Relaxed surfaces of CuGeAsSe (Pca21)

Miller indices refer to the conventional cell with roughly a = 6.8 Å, b = 7.8 Å, c = 6.5 Å. A slab's termination, or an adsorbate's site, needn't be the most stable one. Unless it was free, the lattice is the bulk crystal's, which may come from another functional.

A (010) slab (8 As, 8 Cu, 8 Ge and 8 Se atoms), relaxed in r2SCAN:
32
Lattice="6.4989 0 0 0 6.8026 0 0 0 27.9549" pbc="T T F"
Se 2.492 0.419 6.987
Se 5.742 2.983 6.987
Cu 0.285 0.951 7.534
Cu 3.535 2.451 7.534
As 2.374 3.922 8.923
As 5.623 6.282 8.923
Ge 6.376 3.934 9.056
Ge 3.126 6.27 9.056
Ge 6.381 0.541 11.011
Ge 3.132 2.86 11.011
As 2.372 0.52 11.154
As 5.621 2.881 11.154
Se 2.455 3.919 13.027
Cu 0.059 4.035 12.971
Cu 3.308 6.169 12.971
Se 5.704 6.285 13.027
Se 2.455 0.518 14.928
Se 5.704 2.883 14.928
Cu 0.059 0.633 14.984
Cu 3.308 2.768 14.984
As 2.372 3.922 16.801
As 5.621 6.282 16.801
Ge 6.381 3.942 16.944
Ge 3.132 6.262 16.944
Ge 6.376 0.533 18.899
Ge 3.126 2.869 18.899
As 2.374 0.521 19.032
As 5.623 2.88 19.032
Cu 0.285 4.352 20.421
Cu 3.535 5.852 20.421
Se 2.492 3.82 20.968
Se 5.742 6.384 20.968
